Relaxed structures from a DFT study of Mg on Si's site in Si (Fd-3m)

They can include metastable forms and reference structures, such as a clean host or a free molecule. Learned potentials proposed many of the starting structures, and made any amorphous part.

A periodic cell (MgSi215, net moment 2 μB), relaxed in HSE06:
216
Lattice="16.3327 0 0 0 0 16.3327 0 -16.3327 0" pbc="T T T"
Si 3.438 -2.006 0.641
Si 0.683 -15.652 0.678
Si 6.148 -15.629 0.676
Si 11.56 -15.643 0.677
Si 3.404 -12.932 0.679
Si 8.849 -12.928 0.68
Si 14.29 -12.933 0.681
Si 0.679 -10.216 0.682
Si 6.134 -10.217 0.677
Si 11.547 -10.23 0.687
Si 3.42 -7.499 0.668
Si 8.844 -7.487 0.681
Si 14.24 -7.537 0.701
Si 6.125 -4.761 0.678
Si 11.561 -4.765 0.682
Mg 0.695 -4.75 0.667
Si 8.845 -2.04 0.679
Si 14.278 -2.024 0.668
Si 4.766 -14.292 2.039
Si 10.202 -14.289 2.043
Si 15.654 -14.293 2.039
Si 2.042 -11.574 2.042
Si 7.488 -11.575 2.043
Si 12.925 -11.577 2.044
Si 4.776 -8.86 2.04
Si 10.2 -8.852 2.044
Si 15.647 -8.867 2.048
Si 7.484 -6.123 2.039
Si 12.91 -6.13 2.048
Si 4.757 -3.393 2.021
Si 10.203 -3.402 2.042
Si 2.051 -0.687 2.021
Si 7.485 -0.678 2.039
Si 12.917 -0.668 2.04
Si 2.143 -6.28 2.197
Si 15.497 -3.301 2.197
Si 3.4 -15.657 3.396
Si 8.846 -15.654 3.402
Si 14.294 -15.654 3.4
Si 0.68 -12.933 3.404
Si 6.123 -12.931 3.402
Si 11.566 -12.935 3.406
Si 3.399 -10.208 3.402
Si 8.842 -10.211 3.406
Si 14.284 -10.219 3.409
Si 6.122 -7.483 3.4
Si 11.558 -7.493 3.409
Si 3.42 -4.751 3.417
Si 8.844 -4.764 3.404
Si 0.693 -2.024 3.417
Si 6.12 -2.044 3.396
Si 11.569 -2.045 3.402
Si 0.661 -7.537 3.454
Si 14.24 -4.783 3.454
Si 2.044 -14.293 4.762
Si 7.485 -14.292 4.762
Si 12.929 -14.296 4.764
Si 4.763 -11.569 4.762
Si 10.206 -11.571 4.765
Si 15.65 -11.577 4.769
Si 2.039 -8.882 4.799
Si 7.481 -8.847 4.764
Si 12.927 -8.85 4.767
Si 4.776 -6.123 4.777
Si 10.2 -6.127 4.769
Si 15.646 -6.131 4.784
Si 2.039 -3.405 4.771
Si 7.484 -3.401 4.762
Si 12.895 -3.405 4.799
Si 4.763 -0.682 4.759
Si 10.208 -0.681 4.762
Si 15.654 -0.668 4.777
Si 6.124 -15.653 6.12
Si 11.569 -15.655 6.124
Si 0.684 -15.643 6.134
Si 3.403 -12.93 6.122
Si 8.846 -12.931 6.125
Si 14.288 -12.935 6.127
Si 0.674 -10.231 6.147
Si 6.121 -10.208 6.124
Si 11.566 -10.211 6.127
Si 3.399 -7.485 6.125
Si 8.842 -7.489 6.127
Si 14.284 -7.493 6.136
Si 0.679 -4.765 6.133
Si 6.134 -4.761 6.134
Si 11.546 -4.77 6.147
Si 3.404 -2.04 6.125
Si 8.846 -2.041 6.122
Si 14.292 -2.045 6.125
Si 4.766 -14.29 7.481
Si 10.209 -14.291 7.485
Si 15.651 -14.289 7.491
Si 2.045 -11.577 7.494
Si 7.486 -11.568 7.485
Si 12.929 -11.571 7.487
Si 15.65 -8.852 7.494
Si 4.764 -8.846 7.486
Si 10.206 -8.848 7.487
Si 2.042 -6.125 7.491
Si 7.488 -6.126 7.491
Si 12.925 -6.127 7.494
Si 4.765 -3.401 7.487
Si 10.2 -3.399 7.494
Si 15.652 -3.402 7.491
Si 2.043 -0.679 7.487
Si 7.487 -0.678 7.481
Si 12.931 -0.681 7.486
Si 8.848 -15.652 8.845
Si 14.291 -15.654 8.848
Si 3.406 -15.648 8.843
Si 0.681 -12.928 8.845
Si 6.125 -12.928 8.845
Si 11.569 -12.931 8.848
Si 3.403 -10.206 8.847
Si 8.846 -10.208 8.848
Si 0.68 -7.487 8.85
Si 6.123 -7.485 8.848
Si 3.404 -4.762 8.848
Si 8.849 -4.764 8.845
Si 14.29 -4.764 8.85
Si 0.682 -2.04 8.848
Si 6.129 -2.038 8.843
Si 11.571 -2.041 8.847
Si 14.288 -10.211 8.852
Si 11.566 -7.489 8.852
Si 2.046 -14.278 10.195
Si 7.488 -14.289 10.206
Si 12.932 -14.291 10.208
Si 4.766 -11.564 10.206
Si 10.209 -11.568 10.208
Si 15.651 -11.575 10.206
Si 2.044 -8.845 10.21
Si 7.485 -8.845 10.208
Si 12.929 -8.848 10.213
Si 4.766 -6.122 10.209
Si 10.202 -6.126 10.206
Si 15.654 -6.123 10.209
Si 2.046 -3.398 10.209
Si 7.499 -3.398 10.195
Si 12.932 -3.401 10.21
Si 4.768 -0.676 10.201
Si 10.212 -0.678 10.206
Si 15.655 -0.678 10.209
Si 0.685 -15.629 11.546
Si 6.148 -4.759 11.546
Si 11.573 -15.653 11.569
Si 6.128 -15.649 11.566
Si 3.406 -12.926 11.565
Si 8.848 -12.928 11.568
Si 14.292 -12.931 11.571
Si 0.684 -10.218 11.56
Si 6.124 -10.204 11.569
Si 11.569 -10.208 11.572
Si 3.4 -7.48 11.573
Si 8.846 -7.485 11.571
Si 14.294 -7.483 11.571
Si 0.683 -4.761 11.568
Si 11.559 -4.76 11.56
Si 3.411 -2.034 11.563
Si 8.851 -2.038 11.565
Si 14.297 -2.044 11.573
Si 4.768 -14.285 12.925
Si 10.212 -14.29 12.927
Si 15.655 -14.292 12.928
Si 2.043 -11.57 12.929
Si 7.487 -11.564 12.927
Si 12.931 -11.569 12.93
Si 15.654 -8.86 12.917
Si 4.763 -8.842 12.931
Si 10.208 -8.845 12.93
Si 2.052 -6.105 12.936
Si 7.485 -6.122 12.928
Si 12.916 -6.123 12.917
Si 4.799 -3.399 12.894
Si 10.207 -3.401 12.929
Si 15.672 -3.392 12.936
Si 7.492 -0.676 12.925
Si 12.935 -0.682 12.931
Si 2.045 -0.645 12.894
Si 14.297 -15.657 14.294
Si 3.41 -15.646 14.283
Si 8.851 -15.648 14.287
Si 0.682 -12.932 14.29
Si 6.129 -12.926 14.287
Si 11.571 -12.93 14.291
Si 3.404 -10.209 14.29
Si 8.847 -10.206 14.291
Si 14.292 -10.208 14.294
Si 0.694 -7.5 14.273
Si 6.12 -7.479 14.294
Si 11.569 -7.485 14.295
Si 8.845 -4.762 14.29
Si 14.277 -4.75 14.273
Si 3.439 -4.724 14.255
Si 0.72 -2.005 14.255
Si 6.131 -2.034 14.283
Si 11.568 -2.04 14.29
Si 15.496 -6.281 15.548
Si 2.046 -14.292 15.648
Si 7.499 -14.278 15.648
Si 10.2 -11.577 15.649
Si 4.758 -6.105 15.642
Si 7.485 -3.398 15.648
Si 2.131 -3.313 15.561
Si 15.672 -0.687 15.642
Si 4.799 -0.645 15.649
Si 12.932 -14.293 15.65
Si 4.765 -11.57 15.651
Si 15.652 -11.574 15.652
Si 2.039 -8.854 15.655
Si 12.896 -8.881 15.655
Si 7.484 -8.845 15.65
Si 10.203 -6.125 15.652
Si 12.923 -3.405 15.655
Si 10.207 -0.679 15.651

A periodic cell (MgSi215, charge +1, net moment 3 μB), relaxed in HSE06:
216
Lattice="16.3327 0 0 0 0 16.3327 0 -16.3327 0" pbc="T T T"
Si 0.681 -15.641 0.68
Si 6.14 -15.637 0.685
Si 11.555 -15.637 0.676
Si 3.406 -12.93 0.68
Si 8.847 -12.93 0.68
Si 14.289 -12.93 0.68
Si 0.681 -10.218 0.68
Si 6.14 -10.222 0.676
Si 11.555 -10.222 0.685
Si 3.436 -7.519 0.664
Si 8.847 -7.488 0.68
Si 14.258 -7.519 0.697
Mg 0.682 -4.762 0.679
Si 6.136 -4.763 0.68
Si 11.559 -4.763 0.68
Si 3.436 -2.008 0.697
Si 8.847 -2.039 0.68
Si 14.258 -2.008 0.664
Si 4.766 -14.288 2.042
Si 10.202 -14.285 2.045
Si 15.651 -14.286 2.043
Si 2.043 -11.573 2.043
Si 7.492 -11.575 2.045
Si 12.928 -11.572 2.042
Si 4.788 -8.871 2.046
Si 15.653 -8.861 2.04
Si 10.205 -8.849 2.042
Si 7.491 -6.126 2.043
Si 12.916 -6.124 2.04
Si 4.779 -3.403 2.041
Si 10.203 -3.401 2.043
Si 2.041 -0.665 2.041
Si 7.489 -0.678 2.042
Si 12.906 -0.656 2.046
Si 2.192 -6.275 2.191
Si 15.502 -3.252 2.191
Si 8.847 -15.65 3.404
Si 3.407 -15.647 3.406
Si 14.291 -15.648 3.402
Si 0.681 -12.93 3.405
Si 6.127 -12.93 3.404
Si 11.568 -12.93 3.404
Si 3.403 -10.211 3.402
Si 8.847 -10.209 3.404
Si 14.288 -10.213 3.406
Si 0.664 -7.519 3.435
Si 6.129 -7.485 3.402
Si 11.564 -7.489 3.406
Si 8.847 -4.763 3.405
Si 14.258 -4.78 3.435
Si 3.436 -4.747 3.436
Si 0.697 -2.008 3.436
Si 6.13 -2.038 3.406
Si 11.565 -2.041 3.402
Si 2.043 -14.288 4.766
Si 7.486 -14.291 4.765
Si 12.928 -14.289 4.766
Si 4.766 -11.57 4.766
Si 10.208 -11.569 4.765
Si 15.651 -11.572 4.766
Si 2.047 -8.871 4.787
Si 7.488 -8.849 4.766
Si 12.93 -8.847 4.764
Si 4.788 -6.129 4.788
Si 10.205 -6.125 4.766
Si 15.653 -6.124 4.778
Si 2.041 -3.403 4.778
Si 7.489 -3.401 4.766
Si 12.906 -3.397 4.787
Si 4.765 -0.68 4.764
Si 10.207 -0.678 4.766
Si 15.647 -0.656 4.788
Si 6.126 -15.651 6.125
Si 11.569 -15.652 6.125
Si 0.685 -15.637 6.139
Si 3.405 -12.93 6.126
Si 8.847 -12.93 6.125
Si 14.289 -12.93 6.126
Si 0.676 -10.222 6.139
Si 6.125 -10.208 6.125
Si 11.569 -10.208 6.125
Si 3.403 -7.485 6.128
Si 8.847 -7.487 6.126
Si 14.288 -7.489 6.129
Si 0.681 -4.763 6.135
Si 6.14 -4.759 6.139
Si 11.555 -4.768 6.139
Si 3.407 -2.038 6.13
Si 8.847 -2.039 6.126
Si 14.292 -2.041 6.128
Si 4.766 -14.291 7.486
Si 10.208 -14.29 7.486
Si 15.649 -14.285 7.492
Si 2.045 -11.575 7.491
Si 7.487 -11.569 7.486
Si 12.928 -11.569 7.486
Si 4.766 -8.849 7.487
Si 10.208 -8.848 7.486
Si 15.651 -8.849 7.488
Si 2.043 -6.126 7.49
Si 7.492 -6.128 7.492
Si 12.928 -6.125 7.488
Si 4.767 -3.401 7.489
Si 10.202 -3.399 7.491
Si 15.651 -3.401 7.49
Si 2.043 -0.678 7.489
Si 7.486 -0.678 7.486
Si 12.928 -0.678 7.487
Si 3.405 -15.65 8.847
Si 8.847 -15.651 8.847
Si 14.289 -15.65 8.846
Si 0.681 -12.93 8.846
Si 6.126 -12.93 8.847
Si 11.569 -12.93 8.847
Si 3.405 -10.209 8.846
Si 8.847 -10.208 8.846
Si 14.289 -10.209 8.847
Si 0.681 -7.488 8.846
Si 6.127 -7.488 8.846
Si 11.568 -7.487 8.847
Si 3.406 -4.763 8.847
Si 8.847 -4.763 8.847
Si 14.289 -4.763 8.846
Si 0.681 -2.039 8.847
Si 6.127 -2.039 8.847
Si 11.568 -2.039 8.846
Si 2.045 -14.285 10.201
Si 7.486 -14.29 10.207
Si 12.928 -14.291 10.207
Si 4.766 -11.569 10.207
Si 10.208 -11.569 10.207
Si 15.649 -11.575 10.201
Si 2.043 -8.849 10.204
Si 7.486 -8.848 10.207
Si 12.928 -8.849 10.206
Si 4.766 -6.125 10.205
Si 10.202 -6.128 10.202
Si 15.651 -6.126 10.203
Si 2.043 -3.401 10.203
Si 7.492 -3.399 10.202
Si 12.928 -3.401 10.204
Si 4.766 -0.678 10.206
Si 10.208 -0.678 10.208
Si 15.651 -0.678 10.205
Si 6.125 -15.652 11.569
Si 11.569 -15.651 11.568
Si 0.676 -15.637 11.554
Si 3.405 -12.93 11.567
Si 8.847 -12.93 11.568
Si 14.289 -12.93 11.567
Si 0.685 -10.222 11.554
Si 6.126 -10.208 11.568
Si 11.569 -10.208 11.568
Si 3.407 -7.489 11.564
Si 8.847 -7.488 11.567
Si 14.291 -7.485 11.565
Si 0.681 -4.764 11.558
Si 6.14 -4.768 11.554
Si 11.555 -4.759 11.554
Si 3.403 -2.042 11.565
Si 8.847 -2.039 11.567
Si 14.288 -2.038 11.564
Si 4.766 -14.29 12.928
Si 10.208 -14.291 12.928
Si 15.651 -14.288 12.927
Si 2.043 -11.572 12.927
Si 7.486 -11.569 12.928
Si 12.928 -11.57 12.928
Si 15.647 -8.871 12.905
Si 4.765 -8.847 12.929
Si 10.207 -8.849 12.927
Si 2.041 -6.124 12.915
Si 7.489 -6.125 12.927
Si 12.906 -6.13 12.905
Si 4.788 -3.397 12.905
Si 10.205 -3.401 12.927
Si 15.653 -3.403 12.915
Si 2.047 -0.656 12.905
Si 7.487 -0.678 12.928
Si 12.93 -0.68 12.929
Si 8.847 -15.65 14.289
Si 3.403 -15.648 14.291
Si 14.288 -15.647 14.287
Si 0.681 -12.93 14.288
Si 6.127 -12.93 14.289
Si 11.568 -12.93 14.289
Si 3.407 -10.213 14.287
Si 8.847 -10.209 14.289
Si 14.292 -10.211 14.291
Si 0.697 -7.519 14.257
Si 6.13 -7.489 14.287
Si 11.565 -7.485 14.291
Si 3.436 -4.78 14.257
Si 8.847 -4.763 14.288
Si 14.258 -4.747 14.257
Si 0.664 -2.008 14.257
Si 6.129 -2.042 14.291
Si 11.564 -2.038 14.287
Si 15.502 -6.275 15.501
Si 2.193 -3.251 15.501
Si 7.492 -14.285 15.648
Si 10.202 -11.575 15.648
Si 12.906 -8.871 15.647
Si 4.788 -0.656 15.647
Si 2.043 -14.286 15.65
Si 12.928 -14.288 15.651
Si 4.767 -11.572 15.651
Si 15.651 -11.573 15.65
Si 2.041 -8.861 15.652
Si 7.489 -8.849 15.651
Si 4.779 -6.124 15.653
Si 10.203 -6.126 15.65
Si 7.491 -3.401 15.65
Si 12.915 -3.403 15.652
Si 10.205 -0.678 15.651
Si 15.653 -0.665 15.653

A periodic cell (MgSi215, charge -2), relaxed in HSE06:
216
Lattice="16.3327 0 0 0 0 16.3327 0 -16.3327 0" pbc="T T T"
Si 6.121 -15.653 0.68
Si 11.587 -15.656 0.676
Si 3.428 -12.905 0.668
Si 8.848 -12.93 0.681
Si 14.295 -12.948 0.676
Si 0.68 -10.211 0.68
Si 6.135 -10.198 0.682
Si 11.569 -10.209 0.681
Si 3.403 -7.485 0.681
Si 8.837 -7.495 0.682
Si 14.292 -7.482 0.68
Si 6.124 -4.764 0.681
Si 11.544 -4.788 0.668
Si 0.676 -4.745 0.676
Si 3.385 -2.037 0.676
Si 8.851 -2.041 0.68
Si 0.764 -15.569 0.764
Si 14.21 -2.122 0.761
Si 4.76 -14.29 2.042
Si 10.216 -14.299 2.033
Si 2.042 -11.573 2.042
Si 7.487 -11.57 2.042
Si 12.938 -11.577 2.033
Si 4.763 -8.846 2.042
Si 10.209 -8.847 2.042
Si 15.652 -8.847 2.04
Si 2.033 -6.117 2.033
Si 7.485 -6.124 2.042
Si 12.93 -6.121 2.042
Si 4.756 -3.394 2.033
Si 10.212 -3.403 2.042
Si 7.486 -0.68 2.04
Si 15.682 -14.269 2.064
Si 15.622 -3.424 2.063
Si 2.064 -0.651 2.064
Si 12.908 -0.711 2.063
Si 3.428 -15.664 3.427
Si 8.848 -15.652 3.403
Si 14.295 -15.656 3.384
Si 0.668 -12.905 3.428
Si 6.123 -12.932 3.401
Si 11.573 -12.934 3.398
Si 3.401 -10.209 3.401
Si 8.849 -10.21 3.403
Si 14.291 -10.209 3.403
Si 0.681 -7.485 3.403
Si 6.123 -7.484 3.403
Si 11.571 -7.484 3.401
Si 3.398 -4.759 3.398
Si 8.848 -4.762 3.401
Si 14.304 -4.788 3.427
Si 0.676 -2.037 3.384
Si 6.124 -2.042 3.403
Si 11.544 -2.029 3.428
Si 2.042 -14.291 4.759
Si 7.487 -14.29 4.763
Si 12.938 -14.299 4.756
Si 4.763 -11.57 4.762
Si 10.211 -11.572 4.76
Si 15.655 -11.549 4.784
Si 2.042 -8.846 4.763
Si 7.486 -8.847 4.763
Si 12.929 -8.847 4.763
Si 4.761 -6.121 4.76
Si 10.209 -6.123 4.762
Si 15.65 -6.144 4.783
Si 2.033 -3.394 4.756
Si 7.485 -3.403 4.763
Si 12.93 -3.403 4.76
Si 4.784 -0.678 4.784
Si 10.188 -0.683 4.783
Si 15.652 -0.68 4.755
Si 0.68 -15.653 6.121
Si 6.135 -15.651 6.135
Si 11.569 -15.652 6.124
Si 3.401 -12.932 6.123
Si 8.849 -12.93 6.123
Si 14.291 -12.93 6.124
Si 0.682 -10.198 6.135
Si 6.124 -10.209 6.124
Si 11.569 -10.21 6.123
Si 3.403 -7.484 6.123
Si 8.848 -7.485 6.124
Si 14.29 -7.496 6.134
Si 0.681 -4.764 6.124
Si 6.123 -4.764 6.123
Si 11.571 -4.762 6.123
Si 3.403 -2.042 6.124
Si 8.837 -2.043 6.135
Si 14.292 -2.041 6.121
Si 4.763 -14.29 7.486
Si 10.209 -14.29 7.485
Si 15.652 -14.292 7.486
Si 2.042 -11.57 7.486
Si 7.486 -11.57 7.486
Si 12.929 -11.57 7.485
Si 4.763 -8.847 7.486
Si 10.209 -8.847 7.486
Si 15.652 -8.847 7.486
Si 2.042 -6.124 7.485
Si 7.486 -6.124 7.486
Si 12.929 -6.124 7.486
Si 4.763 -3.403 7.485
Si 10.209 -3.403 7.486
Si 15.652 -3.401 7.486
Si 2.041 -0.68 7.486
Si 7.486 -0.68 7.486
Si 12.931 -0.68 7.486
Si 3.403 -15.652 8.848
Si 8.837 -15.651 8.837
Si 0.681 -12.93 8.848
Si 6.123 -12.93 8.849
Si 11.571 -12.932 8.848
Si 3.403 -10.21 8.849
Si 8.848 -10.209 8.848
Si 14.29 -10.198 8.837
Si 0.682 -7.496 8.837
Si 6.124 -7.485 8.848
Si 11.569 -7.484 8.849
Si 3.401 -4.762 8.848
Si 8.849 -4.764 8.849
Si 14.291 -4.764 8.848
Si 6.135 -2.043 8.837
Si 11.569 -2.042 8.848
Si 14.292 -15.653 8.85
Si 0.68 -2.041 8.85
Si 2.033 -14.299 10.216
Si 7.485 -14.29 10.209
Si 12.93 -14.29 10.212
Si 4.761 -11.572 10.211
Si 10.209 -11.57 10.209
Si 15.65 -11.549 10.188
Si 2.042 -8.847 10.209
Si 7.486 -8.847 10.209
Si 12.929 -8.846 10.209
Si 4.763 -6.123 10.209
Si 10.211 -6.121 10.211
Si 15.655 -6.145 10.188
Si 2.042 -3.403 10.212
Si 7.487 -3.403 10.209
Si 12.938 -3.394 10.216
Si 4.784 -0.683 10.188
Si 10.188 -0.678 10.188
Si 15.652 -0.68 10.216
Si 11.544 -15.664 11.544
Si 14.304 -12.905 11.544
Si 0.668 -4.788 11.544
Si 3.428 -2.029 11.544
Si 0.676 -15.656 11.587
Si 6.124 -15.652 11.569
Si 3.398 -12.934 11.573
Si 8.848 -12.932 11.571
Si 0.681 -10.209 11.569
Si 6.123 -10.21 11.569
Si 11.571 -10.209 11.571
Si 3.401 -7.484 11.571
Si 8.849 -7.484 11.569
Si 14.291 -7.485 11.569
Si 6.124 -4.762 11.571
Si 11.573 -4.759 11.573
Si 8.848 -2.042 11.569
Si 14.295 -2.037 11.587
Si 4.756 -14.299 12.938
Si 10.212 -14.291 12.93
Si 15.622 -14.269 12.908
Si 2.034 -11.577 12.938
Si 7.485 -11.57 12.929
Si 12.93 -11.573 12.929
Si 4.763 -8.847 12.929
Si 10.209 -8.846 12.929
Si 15.652 -8.847 12.931
Si 2.042 -6.12 12.93
Si 7.487 -6.124 12.929
Si 12.938 -6.117 12.938
Si 4.76 -3.403 12.929
Si 10.216 -3.394 12.938
Si 15.682 -3.425 12.908
Si 2.064 -0.71 12.908
Si 7.486 -0.68 12.931
Si 12.908 -0.651 12.908
Si 14.208 -15.569 14.208
Si 0.763 -2.124 14.208
Si 3.384 -15.656 14.295
Si 8.851 -15.653 14.292
Si 0.676 -12.948 14.295
Si 6.124 -12.93 14.291
Si 11.544 -12.905 14.303
Si 3.403 -10.209 14.291
Si 8.837 -10.198 14.29
Si 14.292 -10.211 14.292
Si 0.68 -7.482 14.292
Si 6.135 -7.496 14.29
Si 11.569 -7.485 14.291
Si 3.428 -4.789 14.303
Si 8.848 -4.764 14.291
Si 14.295 -4.745 14.295
Si 6.121 -2.041 14.292
Si 11.587 -2.037 14.295
Si 12.908 -14.269 15.622
Si 10.188 -11.549 15.65
Si 4.784 -6.145 15.65
Si 2.064 -3.425 15.622
Si 2.064 -14.269 15.682
Si 7.486 -14.292 15.652
Si 15.652 -11.577 15.652
Si 4.784 -11.549 15.654
Si 2.041 -8.847 15.652
Si 7.486 -8.847 15.652
Si 12.931 -8.847 15.652
Si 10.188 -6.144 15.654
Si 15.652 -6.116 15.652
Si 7.486 -3.401 15.652
Si 12.908 -3.424 15.682
Si 4.756 -0.68 15.652
Si 10.216 -0.68 15.652
Mg 15.654 -0.679 15.651

A periodic cell (MgSi215, charge -1, net moment 1 μB), relaxed in HSE06:
216
Lattice="16.3327 0 0 0 0 16.3327 0 -16.3327 0" pbc="T T T"
Si 0.681 -15.652 0.676
Si 11.572 -15.653 0.673
Si 6.139 -15.649 0.69
Si 3.404 -12.928 0.68
Si 8.851 -12.93 0.677
Si 14.292 -12.933 0.673
Si 0.682 -10.201 0.687
Si 6.125 -10.208 0.681
Si 11.569 -10.211 0.677
Si 3.402 -7.483 0.683
Si 8.847 -7.486 0.681
Si 14.288 -7.5 0.69
Si 0.681 -4.765 0.681
Si 6.122 -4.763 0.683
Si 11.567 -4.765 0.68
Si 3.404 -2.042 0.681
Si 8.84 -2.043 0.688
Si 14.291 -2.042 0.676
Si 4.767 -14.288 2.04
Si 10.211 -14.291 2.035
Si 15.653 -14.291 2.038
Si 2.044 -11.566 2.041
Si 7.488 -11.569 2.04
Si 12.931 -11.572 2.035
Si 4.764 -8.845 2.043
Si 10.208 -8.848 2.04
Si 15.652 -8.846 2.043
Si 2.041 -6.121 2.045
Si 7.485 -6.124 2.043
Si 12.927 -6.128 2.04
Si 4.76 -3.402 2.045
Si 10.205 -3.405 2.042
Si 15.651 -3.403 2.039
Si 2.042 -0.679 2.039
Si 7.485 -0.68 2.043
Si 12.93 -0.681 2.038
Si 3.403 -15.648 3.399
Si 8.837 -15.649 3.388
Si 14.288 -15.649 3.399
Si 0.68 -12.925 3.398
Si 6.124 -12.927 3.403
Si 11.569 -12.93 3.398
Si 3.402 -10.205 3.405
Si 8.847 -10.208 3.402
Si 14.288 -10.198 3.389
Si 0.681 -7.489 3.399
Si 6.123 -7.483 3.405
Si 11.566 -7.485 3.403
Si 3.399 -4.76 3.409
Si 8.844 -4.763 3.405
Si 14.287 -4.764 3.399
Si 0.677 -2.038 3.4
Si 6.128 -2.042 3.399
Si 11.565 -2.041 3.398
Si 15.651 -11.545 4.739
Si 10.184 -0.679 4.739
Si 2.04 -14.288 4.761
Si 7.487 -14.288 4.761
Si 12.927 -14.288 4.762
Si 4.762 -11.567 4.765
Si 10.209 -11.57 4.761
Si 2.041 -8.843 4.767
Si 7.485 -8.845 4.764
Si 12.927 -8.848 4.761
Si 4.76 -6.121 4.767
Si 10.207 -6.123 4.765
Si 15.645 -6.137 4.752
Si 2.035 -3.395 4.769
Si 7.483 -3.402 4.767
Si 12.928 -3.401 4.761
Si 4.776 -0.673 4.751
Si 15.65 -0.678 4.761
Si 11.534 -15.657 6.089
Si 0.664 -15.634 6.12
Si 6.129 -15.648 6.124
Si 3.401 -12.929 6.127
Si 8.847 -12.928 6.124
Si 14.296 -12.895 6.089
Si 0.681 -10.207 6.123
Si 6.122 -10.205 6.125
Si 11.567 -10.208 6.124
Si 3.399 -7.48 6.128
Si 8.844 -7.483 6.125
Si 14.287 -7.489 6.124
Si 0.67 -4.778 6.11
Si 6.119 -4.76 6.128
Si 11.568 -4.761 6.127
Si 3.418 -2.031 6.11
Si 8.847 -2.042 6.123
Si 14.273 -2.025 6.12
Si 15.625 -14.25 7.449
Si 12.889 -0.654 7.449
Si 4.767 -14.288 7.487
Si 10.209 -14.289 7.482
Si 2.036 -11.572 7.491
Si 7.486 -11.566 7.483
Si 12.928 -11.57 7.482
Si 4.76 -8.843 7.486
Si 10.206 -8.847 7.483
Si 15.651 -8.849 7.485
Si 2.035 -6.119 7.493
Si 7.483 -6.121 7.486
Si 12.928 -6.127 7.487
Si 4.759 -3.395 7.493
Si 10.211 -3.397 7.491
Si 15.619 -3.426 7.462
Si 7.488 -0.679 7.486
Si 2.066 -0.646 7.461
Si 14.226 -15.587 8.722
Si 0.846 -2.205 8.681
Si 8.851 -15.652 8.847
Si 0.679 -12.941 8.848
Si 6.13 -12.925 8.847
Si 3.404 -10.207 8.847
Si 8.84 -10.201 8.846
Si 14.291 -10.212 8.846
Si 0.677 -7.488 8.85
Si 6.128 -7.489 8.846
Si 11.565 -7.49 8.848
Si 8.847 -4.765 8.847
Si 6.128 -2.038 8.85
Si 11.58 -2.04 8.848
Si 3.407 -15.634 8.863
Si 11.557 -12.918 8.852
Si 3.417 -4.778 8.857
Si 14.273 -4.767 8.864
Si 7.489 -14.291 10.207
Si 12.929 -14.29 10.172
Si 2.078 -14.25 10.235
Si 10.197 -11.558 10.203
Si 15.654 -11.576 10.206
Si 4.789 -11.545 10.209
Si 12.93 -8.85 10.207
Si 2.042 -8.849 10.209
Si 7.485 -8.846 10.208
Si 4.776 -6.137 10.215
Si 10.184 -6.149 10.209
Si 15.65 -6.127 10.21
Si 2.065 -3.426 10.241
Si 7.488 -3.403 10.209
Si 12.889 -3.439 10.236
Si 4.767 -0.678 10.21
Si 10.215 -0.682 10.206
Mg 15.645 -0.675 10.215
Si 11.595 -15.664 11.558
Si 0.805 -15.587 11.634
Si 6.128 -15.649 11.572
Si 14.303 -12.956 11.557
Si 3.438 -12.895 11.564
Si 8.854 -12.933 11.568
Si 0.681 -10.212 11.569
Si 6.139 -10.198 11.572
Si 11.572 -10.215 11.568
Si 3.403 -7.489 11.573
Si 8.837 -7.5 11.572
Si 14.288 -7.489 11.572
Si 0.663 -4.767 11.587
Si 6.129 -4.764 11.573
Si 11.534 -4.799 11.564
Si 14.225 -2.165 11.635
Si 3.407 -2.025 11.586
Si 8.851 -2.042 11.569
Si 4.765 -14.288 12.933
Si 10.224 -14.303 12.918
Si 15.688 -14.29 12.931
Si 2.045 -11.57 12.932
Si 7.492 -11.572 12.929
Si 12.943 -11.585 12.917
Si 10.211 -8.853 12.93
Si 15.653 -8.85 12.93
Si 4.766 -8.848 12.933
Si 2.04 -6.127 12.932
Si 7.487 -6.128 12.933
Si 12.927 -6.126 12.933
Si 4.766 -3.401 12.932
Si 10.209 -3.406 12.932
Si 7.489 -0.681 12.93
Si 12.927 -0.717 12.933
Si 15.624 -3.439 12.972
Si 2.078 -0.653 12.972
Si 3.438 -15.657 14.326
Si 8.854 -15.653 14.288
Si 14.303 -15.664 14.265
Si 0.675 -12.918 14.303
Si 6.13 -12.93 14.291
Si 11.576 -12.937 14.284
Si 3.403 -10.208 14.293
Si 8.85 -10.211 14.291
Si 14.292 -10.215 14.288
Si 0.68 -7.49 14.295
Si 6.124 -7.485 14.294
Si 11.569 -7.491 14.291
Si 3.4 -4.761 14.292
Si 8.847 -4.764 14.293
Si 14.296 -4.799 14.326
Si 0.679 -2.04 14.28
Si 6.129 -2.041 14.295
Si 11.556 -2.036 14.304
Si 7.492 -14.291 15.649
Si 12.942 -14.303 15.636
Si 10.214 -11.575 15.646
Si 12.93 -8.853 15.649
Si 2.036 -3.397 15.649
Si 15.654 -0.682 15.645
Si 2.045 -14.289 15.651
Si 4.766 -11.57 15.651
Si 15.657 -11.558 15.663
Si 2.044 -8.847 15.654
Si 7.487 -8.848 15.652
Si 4.762 -6.123 15.653
Si 10.209 -6.127 15.651
Si 15.651 -6.149 15.676
Si 7.486 -3.405 15.655
Si 12.928 -3.406 15.651
Si 4.789 -0.679 15.676
Si 10.197 -0.685 15.663
